Relaxed structures: R-3c ZnCO3(10-14) on R-3 CaMgC2O6(10-14)

1 cell of ZnCO3(10-14) on 1 of CaMgC2O6(10-14), with [1-210] along [1-210]; the film is strained by +4.8% and +3.3% in the plane and −3.0% along its normal. The learned potential PET-MAD placed the film on the substrate, for up to three pairs of terminations. DFT then relaxed up to 6 Å on each side of the interface, with the rest of the substrate held and the rest of the film rigid, and the same atoms of each slab alone.

The interface (28 C, 7 Ca, 7 Mg, 84 O and 14 Zn atoms), relaxed in r2SCAN+rVV10:
140
Lattice="4.7992 0 0 0 7.6422 0 0 0 50.4" pbc="T T F"
O 1.958 5.859 6.549
O 3.328 2.175 6.689
O 1.221 2.719 7.215
C 2.479 6.805 7.196
O 3.774 6.944 7.229
Ca 0.036 4.792 7.339
C 2.5 2.836 7.38
Mg 0.034 1.049 7.457
O 1.75 7.634 7.891
O 2.934 3.701 8.246
O 4.312 1.306 9.386
O 0.768 5.148 9.539
Ca 2.375 0.209 10.181
C 0.018 2.209 10.151
O 1.291 2.314 10.24
Mg 2.41 4.046 10.189
O 3.528 5.79 10.152
C 0.003 5.873 10.275
O 4.052 2.958 10.851
O 0.518 6.713 11.094
O 1.889 4.35 12.18
O 3.17 0.499 12.429
O 1.119 1.141 13.038
C 2.4 5.221 12.983
Ca 0 3.229 13.069
O 3.68 5.318 13.099
Mg 0 7.05 13.069
C 2.4 1.238 13.154
O 1.63 5.959 13.708
O 2.91 2.108 13.957
O 4.288 7.364 15.042
O 0.77 3.513 15.291
C 0 0.592 15.845
Mg 2.4 2.422 15.931
O 3.518 4.155 15.9
Ca 2.4 6.243 15.931
O 1.281 0.689 15.961
C 0 4.251 16.016
O 4.029 1.331 16.57
O 0.511 5.122 16.819
O 1.889 2.736 17.904
O 3.17 6.527 18.153
C 2.4 3.606 18.707
Ca 0 1.615 18.793
O 3.68 3.703 18.823
Mg 0 5.436 18.793
O 1.119 7.168 18.762
C 2.4 7.265 18.878
O 1.63 4.344 19.432
O 2.91 0.493 19.681
O 4.291 5.733 20.773
O 0.757 1.9 21.019
O 3.523 2.564 21.63
C 4.779 6.612 21.569
Mg 2.388 0.83 21.669
Ca 2.387 4.632 21.668
O 1.253 6.722 21.719
C 0.001 2.638 21.751
O 3.994 7.344 22.277
O 0.525 3.487 22.561
O 1.881 1.161 23.671
O 3.205 4.88 23.882
C 2.462 1.967 24.482
O 3.738 2.034 24.506
O 1.162 5.499 24.494
Ca 0.034 7.575 24.456
Mg 0.04 3.761 24.572
C 2.435 5.607 24.605
O 1.74 2.689 25.281
O 2.951 6.498 25.382
O 4.173 4.088 26.514
O 0.712 0.227 26.633
O 3.557 1.12 27.209
Zn 2.436 2.993 27.239
C 0.041 1.102 27.288
C 0.033 4.902 27.263
O 1.317 4.906 27.254
Zn 2.416 6.798 27.317
O 0.669 1.979 28.009
O 4.176 5.74 28.004
O 3.067 3.343 29.158
O 1.791 7.152 29.196
C 2.456 0.348 29.92
O 3.736 0.354 29.895
Zn 0.035 2.281 29.905
O 1.135 4.169 29.902
C 2.417 4.166 29.909
Zn 0.027 6.072 29.904
O 1.795 1.173 30.665
O 3.079 4.99 30.658
O 4.184 2.578 31.785
O 0.685 6.396 31.784
O 3.525 7.189 32.546
Zn 2.43 1.451 32.561
C 0.054 3.368 32.566
O 1.345 3.37 32.554
Zn 2.436 5.277 32.563
C 0.008 7.18 32.56
O 0.677 0.328 33.338
O 4.187 4.161 33.34
O 3.084 1.855 34.429
O 1.784 5.679 34.431
Zn 0.037 0.736 35.208
O 1.126 2.648 35.191
C 2.408 2.639 35.205
Zn 0.03 4.552 35.206
C 2.454 6.469 35.211
O 3.745 6.472 35.199
O 3.077 3.429 35.983
O 1.787 7.262 35.984
O 4.184 1.139 37.075
O 0.685 4.956 37.074
O 1.345 1.931 37.844
O 3.525 5.75 37.836
Zn 2.43 0.011 37.851
C 0.054 1.928 37.856
Zn 2.436 3.838 37.853
C 0.008 5.741 37.85
O 4.187 2.721 38.629
O 0.677 6.53 38.628
O 3.089 0.304 39.739
O 1.787 4.123 39.748
O 1.175 1.147 40.532
C 2.45 1.161 40.47
Zn 0.107 3.054 40.527
C 2.42 4.98 40.479
O 3.696 4.97 40.543
Zn 4.763 6.875 40.524
O 3.138 2.026 41.14
O 1.73 5.843 41.144
O 0.83 3.363 42.477
O 4.036 7.187 42.481
Zn 2.622 2.575 43.004
Zn 2.238 6.396 43.009
C 4.642 0.469 43.229
C 0.222 4.281 43.23
O 1.123 0.431 43.326
O 3.742 4.242 43.321
O 3.952 1.348 43.824
O 0.908 5.156 43.829

The strained slab of R-3c ZnCO3(10-14) alone (14 C, 42 O and 14 Zn atoms), relaxed in r2SCAN+rVV10:
70
Lattice="4.7992 0 0 0 7.6422 0 0 0 30.72" pbc="T T F"
O 0.905 0.143 6.746
O 3.963 3.963 6.747
C 0.217 1.02 7.341
O 3.735 1.057 7.252
C 4.651 4.841 7.341
O 1.133 4.878 7.253
Zn 2.622 2.742 7.562
Zn 2.247 6.563 7.56
O 0.826 1.939 8.093
O 4.043 5.759 8.093
O 3.14 3.273 9.426
O 1.731 7.095 9.424
O 3.697 0.329 10.029
Zn 0.107 2.248 10.039
O 1.175 4.149 10.031
Zn 4.766 6.067 10.037
C 2.42 0.315 10.093
C 2.453 4.136 10.095
O 1.78 1.172 10.826
O 3.091 4.994 10.827
O 4.185 2.583 11.941
O 0.686 6.4 11.94
Zn 2.431 1.456 12.716
C 0.055 3.372 12.721
O 1.346 3.375 12.709
Zn 2.437 5.282 12.718
C 0.009 7.185 12.716
O 3.527 7.194 12.701
O 0.678 0.332 13.493
O 4.188 4.165 13.495
O 3.086 1.859 14.585
O 1.786 5.684 14.586
O 1.127 2.653 15.347
Zn 0.038 0.741 15.363
C 2.409 2.644 15.361
Zn 0.032 4.557 15.361
C 2.455 6.474 15.366
O 3.746 6.476 15.354
O 3.078 3.433 16.138
O 1.788 7.266 16.14
O 4.185 1.143 17.231
O 0.686 4.96 17.229
Zn 2.431 0.016 18.006
C 0.055 1.933 18.011
O 1.346 1.935 17.999
Zn 2.437 3.842 18.008
C 0.009 5.745 18.006
O 3.527 5.754 17.991
O 4.188 2.725 18.785
O 0.678 6.534 18.783
O 3.09 0.308 19.895
O 1.788 4.127 19.903
C 2.451 1.166 20.625
C 2.421 4.985 20.634
O 1.176 1.151 20.688
Zn 0.108 3.058 20.683
O 3.698 4.974 20.699
Zn 4.764 6.879 20.68
O 3.139 2.03 21.296
O 1.732 5.848 21.299
O 0.831 3.368 22.633
O 4.037 7.191 22.637
Zn 2.623 2.579 23.16
Zn 2.239 6.401 23.165
C 4.643 0.473 23.384
C 0.223 4.286 23.385
O 1.124 0.436 23.481
O 3.743 4.247 23.476
O 3.953 1.352 23.979
O 0.91 5.16 23.985
